Relaxed surfaces of Pd5Cd12Au6Rh2Hg2 (Cmmm)

Miller indices refer to the conventional cell with roughly a = 3.1 Å, b = 99.1 Å, c = 3.1 Å. A slab's termination, or an adsorbate's site, needn't be the most stable one. Unless it was free, the lattice is the bulk crystal's, which may come from another functional.

A (010) slab (6 Au, 12 Cd, 2 Hg, 5 Pd and 2 Rh atoms), relaxed in RPBE:
27
Lattice="3.2036 0 0 0 3.1957 0 0 0 62.6567" pbc="T T F"
Hg 0 1.598 7.205
Pd 1.602 0 9.078
Cd 0 1.598 10.877
Au 1.602 0 12.84
Cd 0 1.598 14.79
Pd 1.602 0 16.554
Cd 0 1.598 18.333
Au 1.602 0 20.285
Cd 0 1.598 22.25
Rh 1.602 0 23.941
Cd 0 1.598 25.632
Au 1.602 0 27.599
Cd 0 1.598 29.549
Pd 1.602 0 31.328
Cd 0 1.598 33.107
Au 1.602 0 35.058
Cd 0 1.598 37.024
Rh 1.602 0 38.716
Cd 0 1.598 40.406
Au 1.602 0 42.372
Cd 0 1.598 44.324
Pd 1.602 0 46.102
Cd 0 1.598 47.866
Au 1.602 0 49.816
Cd 0 1.598 51.78
Pd 1.602 0 53.579
Hg 0 1.598 55.451

A (010) slab with O added as an adsorbate (24 Au, 48 Cd, 8 Hg, 1 O, 20 Pd and 8 Rh atoms), relaxed in RPBE with the first 100 atoms held:
109
Lattice="-6.4072 0 0 -3.2036 -6.3913 0 0 0 62.6567" pbc="T T F"
Hg -6.407 -4.793 5.955
Hg -3.204 -4.793 5.955
Hg -6.407 -1.598 5.955
Hg -3.204 -1.598 5.955
Pd -4.805 -3.196 7.828
Pd -1.602 -3.196 7.828
Pd -4.805 0 7.828
Pd -1.602 0 7.828
Cd -6.407 -4.793 9.627
Cd -3.204 -4.793 9.627
Cd -6.407 -1.598 9.627
Cd -3.204 -1.598 9.627
Au -4.805 -3.196 11.59
Au -1.602 -3.196 11.59
Au -4.805 0 11.59
Au -1.602 0 11.59
Cd -6.407 -4.793 13.54
Cd -3.204 -4.793 13.54
Cd -6.407 -1.598 13.54
Cd -3.204 -1.598 13.54
Pd -4.805 -3.196 15.304
Pd -1.602 -3.196 15.304
Pd -4.805 0 15.304
Pd -1.602 0 15.304
Cd -6.407 -4.793 17.083
Cd -3.204 -4.793 17.083
Cd -6.407 -1.598 17.083
Cd -3.204 -1.598 17.083
Au -4.805 -3.196 19.035
Au -1.602 -3.196 19.035
Au -4.805 0 19.035
Au -1.602 0 19.035
Cd -6.407 -4.793 21
Cd -3.204 -4.793 21
Cd -6.407 -1.598 21
Cd -3.204 -1.598 21
Rh -4.805 -3.196 22.691
Rh -1.602 -3.196 22.691
Rh -4.805 0 22.691
Rh -1.602 0 22.691
Cd -6.407 -4.793 24.382
Cd -3.204 -4.793 24.382
Cd -6.407 -1.598 24.382
Cd -3.204 -1.598 24.382
Au -4.805 -3.196 26.349
Au -1.602 -3.196 26.349
Au -4.805 0 26.349
Au -1.602 0 26.349
Cd -6.407 -4.793 28.299
Cd -3.204 -4.793 28.299
Cd -6.407 -1.598 28.299
Cd -3.204 -1.598 28.299
Pd -4.805 -3.196 30.078
Pd -1.602 -3.196 30.078
Pd -4.805 0 30.078
Pd -1.602 0 30.078
Cd -6.407 -4.793 31.857
Cd -3.204 -4.793 31.857
Cd -6.407 -1.598 31.857
Cd -3.204 -1.598 31.857
Au -4.805 -3.196 33.808
Au -1.602 -3.196 33.808
Au -4.805 0 33.808
Au -1.602 0 33.808
Cd -6.407 -4.793 35.774
Cd -3.204 -4.793 35.774
Cd -6.407 -1.598 35.774
Cd -3.204 -1.598 35.774
Rh -4.805 -3.196 37.466
Rh -1.602 -3.196 37.466
Rh -4.805 0 37.466
Rh -1.602 0 37.466
Cd -6.407 -4.793 39.156
Cd -3.204 -4.793 39.156
Cd -6.407 -1.598 39.156
Cd -3.204 -1.598 39.156
Au -4.805 -3.196 41.122
Au -1.602 -3.196 41.122
Au -4.805 0 41.122
Au -1.602 0 41.122
Cd -6.407 -4.793 43.074
Cd -3.204 -4.793 43.074
Cd -6.407 -1.598 43.074
Cd -3.204 -1.598 43.074
Pd -4.805 -3.196 44.852
Pd -1.602 -3.196 44.852
Pd -4.805 0 44.852
Pd -1.602 0 44.852
Cd -6.407 -4.793 46.616
Cd -3.204 -4.793 46.616
Cd -6.407 -1.598 46.616
Cd -3.204 -1.598 46.616
Au -4.805 -3.196 48.566
Au -1.602 -3.196 48.566
Au -4.805 0 48.566
Au -1.602 0 48.566
Cd -6.407 -4.793 50.53
Cd -3.204 -4.793 50.53
Cd -6.407 -1.598 50.53
Cd -3.204 -1.598 50.53
Pd -4.805 -6.386 52.257
Pd -4.805 -3.206 52.254
Pd -8.009 -6.319 52.386
Pd -8.009 -3.262 52.372
Hg -6.407 -1.604 54.114
Hg -3.204 -1.604 54.114
Hg -6.492 -4.81 54.272
Hg -3.119 -4.81 54.272
O -4.805 -4.71 55.55

A (010) slab with O added as an adsorbate (24 Au, 48 Cd, 8 Hg, 1 O, 20 Pd and 8 Rh atoms), relaxed in RPBE with the first 100 atoms held:
109
Lattice="-6.4072 0 0 -3.2036 -6.3913 0 0 0 62.6567" pbc="T T F"
Hg -6.407 -4.793 5.955
Hg -3.204 -4.793 5.955
Hg -6.407 -1.598 5.955
Hg -3.204 -1.598 5.955
Pd -4.805 -3.196 7.828
Pd -1.602 -3.196 7.828
Pd -4.805 0 7.828
Pd -1.602 0 7.828
Cd -6.407 -4.793 9.627
Cd -3.204 -4.793 9.627
Cd -6.407 -1.598 9.627
Cd -3.204 -1.598 9.627
Au -4.805 -3.196 11.59
Au -1.602 -3.196 11.59
Au -4.805 0 11.59
Au -1.602 0 11.59
Cd -6.407 -4.793 13.54
Cd -3.204 -4.793 13.54
Cd -6.407 -1.598 13.54
Cd -3.204 -1.598 13.54
Pd -4.805 -3.196 15.304
Pd -1.602 -3.196 15.304
Pd -4.805 0 15.304
Pd -1.602 0 15.304
Cd -6.407 -4.793 17.083
Cd -3.204 -4.793 17.083
Cd -6.407 -1.598 17.083
Cd -3.204 -1.598 17.083
Au -4.805 -3.196 19.035
Au -1.602 -3.196 19.035
Au -4.805 0 19.035
Au -1.602 0 19.035
Cd -6.407 -4.793 21
Cd -3.204 -4.793 21
Cd -6.407 -1.598 21
Cd -3.204 -1.598 21
Rh -4.805 -3.196 22.691
Rh -1.602 -3.196 22.691
Rh -4.805 0 22.691
Rh -1.602 0 22.691
Cd -6.407 -4.793 24.382
Cd -3.204 -4.793 24.382
Cd -6.407 -1.598 24.382
Cd -3.204 -1.598 24.382
Au -4.805 -3.196 26.349
Au -1.602 -3.196 26.349
Au -4.805 0 26.349
Au -1.602 0 26.349
Cd -6.407 -4.793 28.299
Cd -3.204 -4.793 28.299
Cd -6.407 -1.598 28.299
Cd -3.204 -1.598 28.299
Pd -4.805 -3.196 30.078
Pd -1.602 -3.196 30.078
Pd -4.805 0 30.078
Pd -1.602 0 30.078
Cd -6.407 -4.793 31.857
Cd -3.204 -4.793 31.857
Cd -6.407 -1.598 31.857
Cd -3.204 -1.598 31.857
Au -4.805 -3.196 33.808
Au -1.602 -3.196 33.808
Au -4.805 0 33.808
Au -1.602 0 33.808
Cd -6.407 -4.793 35.774
Cd -3.204 -4.793 35.774
Cd -6.407 -1.598 35.774
Cd -3.204 -1.598 35.774
Rh -4.805 -3.196 37.466
Rh -1.602 -3.196 37.466
Rh -4.805 0 37.466
Rh -1.602 0 37.466
Cd -6.407 -4.793 39.156
Cd -3.204 -4.793 39.156
Cd -6.407 -1.598 39.156
Cd -3.204 -1.598 39.156
Au -4.805 -3.196 41.122
Au -1.602 -3.196 41.122
Au -4.805 0 41.122
Au -1.602 0 41.122
Cd -6.407 -4.793 43.074
Cd -3.204 -4.793 43.074
Cd -6.407 -1.598 43.074
Cd -3.204 -1.598 43.074
Pd -4.805 -3.196 44.852
Pd -1.602 -3.196 44.852
Pd -4.805 0 44.852
Pd -1.602 0 44.852
Cd -6.407 -4.793 46.616
Cd -3.204 -4.793 46.616
Cd -6.407 -1.598 46.616
Cd -3.204 -1.598 46.616
Au -4.805 -3.196 48.566
Au -1.602 -3.196 48.566
Au -4.805 0 48.566
Au -1.602 0 48.566
Cd -6.407 -4.793 50.53
Cd -3.204 -4.793 50.53
Cd -6.407 -1.598 50.53
Cd -3.204 -1.598 50.53
Pd -1.602 0 52.208
Pd -4.829 0 52.291
Pd -8.016 -3.227 52.373
Pd -4.812 -3.164 52.373
Hg -6.403 -4.841 54.142
Hg -3.199 -1.55 54.142
Hg -3.144 -4.711 54.205
Hg -6.348 -1.68 54.205
O -1.091 0 55.097

A (010) slab with O2H added as an adsorbate (24 Au, 48 Cd, 1 H, 8 Hg, 2 O, 20 Pd and 8 Rh atoms), relaxed in RPBE with the first 100 atoms held:
111
Lattice="-6.4072 0 0 -3.2036 -6.3913 0 0 0 62.6567" pbc="T T F"
Hg -6.407 -4.793 5.955
Hg -3.204 -4.793 5.955
Hg -6.407 -1.598 5.955
Hg -3.204 -1.598 5.955
Pd -4.805 -3.196 7.828
Pd -1.602 -3.196 7.828
Pd -4.805 0 7.828
Pd -1.602 0 7.828
Cd -6.407 -4.793 9.627
Cd -3.204 -4.793 9.627
Cd -6.407 -1.598 9.627
Cd -3.204 -1.598 9.627
Au -4.805 -3.196 11.59
Au -1.602 -3.196 11.59
Au -4.805 0 11.59
Au -1.602 0 11.59
Cd -6.407 -4.793 13.54
Cd -3.204 -4.793 13.54
Cd -6.407 -1.598 13.54
Cd -3.204 -1.598 13.54
Pd -4.805 -3.196 15.304
Pd -1.602 -3.196 15.304
Pd -4.805 0 15.304
Pd -1.602 0 15.304
Cd -6.407 -4.793 17.083
Cd -3.204 -4.793 17.083
Cd -6.407 -1.598 17.083
Cd -3.204 -1.598 17.083
Au -4.805 -3.196 19.035
Au -1.602 -3.196 19.035
Au -4.805 0 19.035
Au -1.602 0 19.035
Cd -6.407 -4.793 21
Cd -3.204 -4.793 21
Cd -6.407 -1.598 21
Cd -3.204 -1.598 21
Rh -4.805 -3.196 22.691
Rh -1.602 -3.196 22.691
Rh -4.805 0 22.691
Rh -1.602 0 22.691
Cd -6.407 -4.793 24.382
Cd -3.204 -4.793 24.382
Cd -6.407 -1.598 24.382
Cd -3.204 -1.598 24.382
Au -4.805 -3.196 26.349
Au -1.602 -3.196 26.349
Au -4.805 0 26.349
Au -1.602 0 26.349
Cd -6.407 -4.793 28.299
Cd -3.204 -4.793 28.299
Cd -6.407 -1.598 28.299
Cd -3.204 -1.598 28.299
Pd -4.805 -3.196 30.078
Pd -1.602 -3.196 30.078
Pd -4.805 0 30.078
Pd -1.602 0 30.078
Cd -6.407 -4.793 31.857
Cd -3.204 -4.793 31.857
Cd -6.407 -1.598 31.857
Cd -3.204 -1.598 31.857
Au -4.805 -3.196 33.808
Au -1.602 -3.196 33.808
Au -4.805 0 33.808
Au -1.602 0 33.808
Cd -6.407 -4.793 35.774
Cd -3.204 -4.793 35.774
Cd -6.407 -1.598 35.774
Cd -3.204 -1.598 35.774
Rh -4.805 -3.196 37.466
Rh -1.602 -3.196 37.466
Rh -4.805 0 37.466
Rh -1.602 0 37.466
Cd -6.407 -4.793 39.156
Cd -3.204 -4.793 39.156
Cd -6.407 -1.598 39.156
Cd -3.204 -1.598 39.156
Au -4.805 -3.196 41.122
Au -1.602 -3.196 41.122
Au -4.805 0 41.122
Au -1.602 0 41.122
Cd -6.407 -4.793 43.074
Cd -3.204 -4.793 43.074
Cd -6.407 -1.598 43.074
Cd -3.204 -1.598 43.074
Pd -4.805 -3.196 44.852
Pd -1.602 -3.196 44.852
Pd -4.805 0 44.852
Pd -1.602 0 44.852
Cd -6.407 -4.793 46.616
Cd -3.204 -4.793 46.616
Cd -6.407 -1.598 46.616
Cd -3.204 -1.598 46.616
Au -4.805 -3.196 48.566
Au -1.602 -3.196 48.566
Au -4.805 0 48.566
Au -1.602 0 48.566
Cd -6.407 -4.793 50.53
Cd -3.204 -4.793 50.53
Cd -6.407 -1.598 50.53
Cd -3.204 -1.598 50.53
Pd -4.84 0 52.302
Pd -1.559 0 52.303
Pd -4.809 -3.204 52.351
Pd -1.605 -3.188 52.351
Hg -6.414 -4.842 54.143
Hg -3.211 -1.55 54.143
Hg -3.206 -4.71 54.205
Hg -6.41 -1.682 54.205
O -6.268 0 55.921
O -0.964 0 56.902
H -0.444 0 57.728
